Relaxed structures: P-3m1 HfS2(0001) on I41/amd HfSiO4(101)

7 cells of HfS2(0001) on 3 of HfSiO4(101), with [1-100] along [010]; the film is strained by +4.6% and +4.3% in the plane and −2.9% along its normal. The learned potential PET-MAD placed the film on the substrate, for up to three pairs of terminations. DFT then relaxed up to 6 Å on each side of the interface, with the rest of the substrate held and the rest of the film rigid, and the same atoms of each slab alone.

The interface (58 Hf, 120 O, 56 S and 30 Si atoms), relaxed in r2SCAN+rVV10:
264
Lattice="-3.8999 5.2712 0 -8.737 -10.5424 0 0 0 57.6" pbc="T T F"
O -8.768 -8.944 7.26
O -11.118 -5.77 7.259
O -5.606 -5.77 7.259
O -7.156 -3.673 7.26
O -3.993 -0.499 7.259
O -5.543 1.599 7.26
Hf -9.748 -7.213 7.43
Hf -8.136 -1.941 7.43
Hf -2.623 -1.942 7.43
O -9.76 -3.145 7.719
O -4.248 -3.145 7.719
O -2.636 2.126 7.719
Si -12.359 -5.066 8
Si -6.846 -5.066 8
Si -5.234 0.205 8
O -8.188 -6.057 8.077
O -6.575 -0.786 8.077
O -1.063 -0.786 8.077
Si -9.682 -3.084 9.297
Si -4.17 -3.084 9.297
Si -2.558 2.187 9.297
O -9.96 -7.368 9.443
O -8.348 -2.097 9.443
O -2.836 -2.097 9.443
O -12.233 -4.971 9.679
O -6.721 -4.971 9.679
O -5.108 0.3 9.679
O -7.049 -7.775 10.107
O -9.5 -4.466 10.107
O -3.987 -4.466 10.107
O -5.436 -2.503 10.107
O -2.375 0.805 10.107
O -3.824 2.768 10.107
Hf -8.432 -6.237 10.395
Hf -6.819 -0.965 10.395
Hf -1.307 -0.966 10.395
Hf -11.247 -4.242 11.468
Hf -5.735 -4.241 11.468
Hf -4.123 1.03 11.468
O -8.776 -8.005 11.817
O -10.223 -6.051 11.818
O -7.164 -2.734 11.817
O -8.611 -0.78 11.818
O -3.099 -0.78 11.818
O -5.551 2.537 11.817
O -7.47 -5.527 12.081
O -5.858 -0.256 12.081
O -0.346 -0.256 12.081
Si -10.087 -7.463 12.591
O -9.779 -3.157 12.571
O -4.267 -3.157 12.571
Si -8.475 -2.192 12.591
Si -2.963 -2.192 12.591
O -2.654 2.115 12.571
Si -7.331 -5.424 13.694
O -11.539 -4.459 13.713
O -6.027 -4.459 13.713
Si -5.719 -0.153 13.694
Si -0.206 -0.153 13.694
O -4.415 0.812 13.713
O -9.948 -7.36 14.204
O -8.336 -2.089 14.204
O -2.823 -2.089 14.204
O -7.192 -6.83 14.49
O -8.635 -4.879 14.49
O -5.58 -1.559 14.49
O -7.023 0.392 14.49
O -1.51 0.392 14.49
O -3.967 3.712 14.49
Hf -10.087 -3.385 14.796
Hf -4.575 -3.385 14.796
Hf -2.963 1.886 14.796
Hf -8.944 -6.617 15.899
Hf -7.331 -1.346 15.899
Hf -1.819 -1.346 15.899
O -7.939 -8.443 16.206
O -10.396 -5.122 16.206
O -4.883 -5.122 16.206
O -6.327 -3.171 16.206
O -3.271 0.149 16.206
O -4.714 2.1 16.206
O -9.083 -2.642 16.492
O -3.571 -2.642 16.492
O -1.958 2.63 16.492
O -7.491 -5.542 16.983
Si -11.7 -4.578 17.002
Si -6.187 -4.578 17.002
O -5.879 -0.271 16.983
O -0.367 -0.271 16.983
Si -4.575 0.693 17.002
Si -10.556 -7.81 18.105
O -9.252 -6.845 18.125
Si -8.944 -2.539 18.105
Si -3.431 -2.539 18.105
O -7.639 -1.574 18.125
O -2.127 -1.574 18.125
O -11.56 -4.475 18.615
O -6.048 -4.475 18.615
O -4.436 0.797 18.615
O -6.348 -7.265 18.902
O -8.804 -3.945 18.902
O -3.292 -3.945 18.902
O -4.735 -1.994 18.902
O -1.68 1.326 18.902
O -3.123 3.277 18.902
Hf -7.8 -5.771 19.208
Hf -6.187 -0.499 19.208
Hf -0.675 -0.5 19.208
Hf -10.556 -3.731 20.311
Hf -5.044 -3.731 20.311
Hf -3.431 1.54 20.311
O -8.108 -7.508 20.617
O -9.551 -5.557 20.617
O -6.496 -2.237 20.617
O -7.939 -0.286 20.617
O -2.427 -0.286 20.617
O -4.883 3.034 20.617
O -12.307 -5.027 20.904
O -6.795 -5.027 20.904
O -5.183 0.244 20.904
Si -9.412 -6.964 21.414
O -9.104 -2.657 21.394
O -3.591 -2.657 21.394
Si -7.8 -1.692 21.414
Si -2.288 -1.692 21.414
O -1.979 2.614 21.394
Si -12.168 -4.925 22.516
Si -6.656 -4.925 22.516
O -10.864 -3.96 22.536
O -5.352 -3.96 22.536
Si -5.044 0.347 22.516
O -3.74 1.311 22.536
O -9.285 -6.869 23.036
O -7.674 -1.599 23.034
O -2.159 -1.597 23.035
O -6.525 -6.339 23.294
O -7.97 -4.384 23.295
O -4.911 -1.067 23.291
O -6.357 0.888 23.291
O -0.847 0.887 23.292
O -3.301 4.202 23.292
Hf -9.407 -2.88 23.639
Hf -3.891 -2.878 23.633
Hf -2.279 2.393 23.642
Hf -8.307 -6.144 24.714
Hf -6.694 -0.873 24.705
Hf -1.178 -0.871 24.712
O -7.256 -7.928 25.011
O -9.703 -4.616 25.013
O -4.194 -4.618 24.993
O -5.647 -2.659 24.991
O -2.578 0.655 25.013
O -4.03 2.614 25.012
O -10.025 -7.41 25.426
O -8.431 -2.152 25.417
O -2.907 -2.149 25.422
O -12.306 -5.028 25.672
O -6.793 -5.028 25.682
O -5.186 0.24 25.678
Si -10.981 -4.044 25.82
Si -5.465 -4.042 25.8
Si -3.858 1.224 25.819
O -6.951 -1.064 26.993
O -1.442 -1.066 27.048
Si -9.895 -7.316 27.09
O -8.554 -6.327 27.05
Si -2.777 -2.054 27.081
Si -8.288 -2.049 27.074
O -10.902 -3.984 27.405
O -5.374 -3.971 27.38
O -3.791 1.276 27.402
Hf -12.529 -5.186 27.73
Hf -6.994 -5.17 27.726
Hf -5.418 0.071 27.724
O -9.611 -8.715 27.834
O -11.145 -6.636 27.845
O -7.987 -3.435 27.838
O -4.027 -1.366 27.836
O -6.386 1.821 27.837
O -5.616 -6.625 27.851
S -6.168 -4.522 30.42
S -9.615 -3.041 30.444
S -6.485 -0.706 30.368
S -9.132 -6.75 30.457
S -3.038 -2.228 30.494
S -0.027 0.013 30.483
S -3.49 1.494 30.455
Hf -8.726 -1.039 31.71
Hf -7.83 -8.475 31.832
Hf -5.197 -2.502 31.756
Hf -2.569 3.469 31.768
Hf -8.345 -4.745 31.862
Hf -2.245 -0.247 31.859
Hf -5.651 1.321 31.851
S -3.969 -4.295 33.112
S -7.389 -2.712 33.123
S -10.032 -8.774 33.179
S -6.948 -6.497 33.173
S -10.498 -5.034 33.183
S -4.407 -0.509 33.192
S -4.747 3.292 33.184
S -8.741 -10.533 36.189
S -9.165 -6.768 36.189
S -6.111 -4.508 36.189
S -9.588 -3.002 36.189
S -3.058 -2.249 36.189
S -6.534 -0.743 36.189
S -3.481 1.516 36.189
Hf -7.862 -8.524 37.548
Hf -11.338 -7.018 37.548
Hf -8.285 -4.759 37.548
Hf -5.231 -2.5 37.548
Hf -8.708 -0.994 37.548
Hf -2.178 -0.241 37.548
Hf -5.655 1.265 37.548
S -10.039 -8.776 38.908
S -6.985 -6.517 38.908
S -10.462 -5.011 38.908
S -3.932 -4.258 38.908
S -7.409 -2.752 38.908
S -4.355 -0.493 38.908
S -4.778 3.272 38.908
S -8.741 -10.533 41.902
S -9.165 -6.768 41.902
S -6.111 -4.508 41.902
S -9.588 -3.002 41.902
S -3.058 -2.249 41.902
S -6.534 -0.743 41.902
S -3.481 1.516 41.902
Hf -7.862 -8.524 43.262
Hf -11.338 -7.018 43.262
Hf -8.285 -4.759 43.262
Hf -5.231 -2.5 43.262
Hf -8.708 -0.994 43.262
Hf -2.178 -0.241 43.262
Hf -5.655 1.265 43.262
S -10.039 -8.776 44.621
S -6.985 -6.517 44.621
S -10.462 -5.011 44.621
S -3.932 -4.258 44.621
S -7.409 -2.752 44.621
S -4.355 -0.493 44.621
S -4.778 3.272 44.621
S -9.165 -6.771 47.628
S -6.112 -4.512 47.628
S -9.589 -3.006 47.628
S -3.059 -2.253 47.628
S -6.535 -0.747 47.628
S -0.005 0.006 47.628
S -3.482 1.512 47.628
Hf -7.864 -8.533 48.984
Hf -8.287 -4.768 48.984
Hf -5.234 -2.509 48.984
Hf -8.71 -1.003 48.984
Hf -2.18 -0.25 48.984
Hf -5.657 1.256 48.984
Hf -2.603 3.515 48.984
S -10.038 -8.78 50.341
S -6.984 -6.521 50.341
S -10.461 -5.015 50.341
S -3.931 -4.262 50.341
S -7.408 -2.756 50.341
S -4.354 -0.496 50.341
S -4.777 3.269 50.341

The strained slab of P-3m1 HfS2(0001) alone (28 Hf and 56 S atoms), relaxed in r2SCAN+rVV10:
84
Lattice="-3.8999 5.2712 0 -8.737 -10.5424 0 0 0 33.6" pbc="T T F"
S -9.187 -6.745 6.867
S -6.134 -4.487 6.867
S -9.612 -2.981 6.867
S -3.081 -2.229 6.868
S -6.557 -0.722 6.869
S -0.027 0.031 6.867
S -3.504 1.537 6.868
Hf -7.887 -8.505 8.225
Hf -8.311 -4.739 8.224
Hf -5.257 -2.481 8.226
Hf -8.734 -0.973 8.225
Hf -2.203 -0.223 8.225
Hf -5.68 1.283 8.226
Hf -2.626 3.543 8.224
S -7.008 -6.494 9.581
S -10.484 -4.989 9.58
S -3.954 -4.237 9.582
S -7.431 -2.73 9.581
S -4.377 -0.471 9.581
S -1.323 1.788 9.58
S -4.799 3.294 9.581
S -9.182 -6.753 12.581
S -6.129 -4.494 12.581
S -9.605 -2.988 12.581
S -3.075 -2.235 12.581
S -6.552 -0.729 12.581
S -0.022 0.024 12.581
S -3.498 1.53 12.581
Hf -7.879 -8.51 13.941
Hf -8.302 -4.745 13.941
Hf -5.249 -2.486 13.941
Hf -8.726 -0.98 13.941
Hf -2.195 -0.227 13.941
Hf -5.672 1.279 13.941
Hf -2.619 3.538 13.941
S -7.003 -6.503 15.301
S -10.48 -4.997 15.301
S -3.95 -4.244 15.301
S -7.426 -2.738 15.301
S -4.373 -0.478 15.301
S -1.319 1.781 15.301
S -4.796 3.287 15.301
S -9.182 -6.753 18.295
S -6.129 -4.494 18.295
S -9.605 -2.988 18.295
S -3.075 -2.235 18.295
S -6.552 -0.729 18.295
S -0.022 0.024 18.295
S -3.498 1.53 18.295
Hf -7.879 -8.51 19.654
Hf -8.302 -4.745 19.654
Hf -5.249 -2.486 19.654
Hf -8.726 -0.98 19.654
Hf -2.195 -0.227 19.654
Hf -5.672 1.279 19.654
Hf -2.619 3.538 19.654
S -7.003 -6.503 21.014
S -10.48 -4.997 21.014
S -3.95 -4.244 21.014
S -7.426 -2.738 21.014
S -4.373 -0.478 21.014
S -1.319 1.781 21.014
S -4.796 3.287 21.014
S -9.183 -6.757 24.021
S -6.13 -4.497 24.021
S -9.606 -2.991 24.021
S -3.076 -2.238 24.021
S -6.553 -0.732 24.021
S -0.023 0.021 24.021
S -3.499 1.527 24.021
Hf -7.881 -8.519 25.377
Hf -8.304 -4.754 25.377
Hf -5.251 -2.495 25.377
Hf -8.728 -0.989 25.377
Hf -2.198 -0.236 25.377
Hf -5.674 1.27 25.377
Hf -2.621 3.529 25.377
S -7.002 -6.506 26.733
S -10.479 -5 26.733
S -3.949 -4.247 26.733
S -7.425 -2.741 26.733
S -4.372 -0.482 26.733
S -1.318 1.777 26.733
S -4.795 3.283 26.733
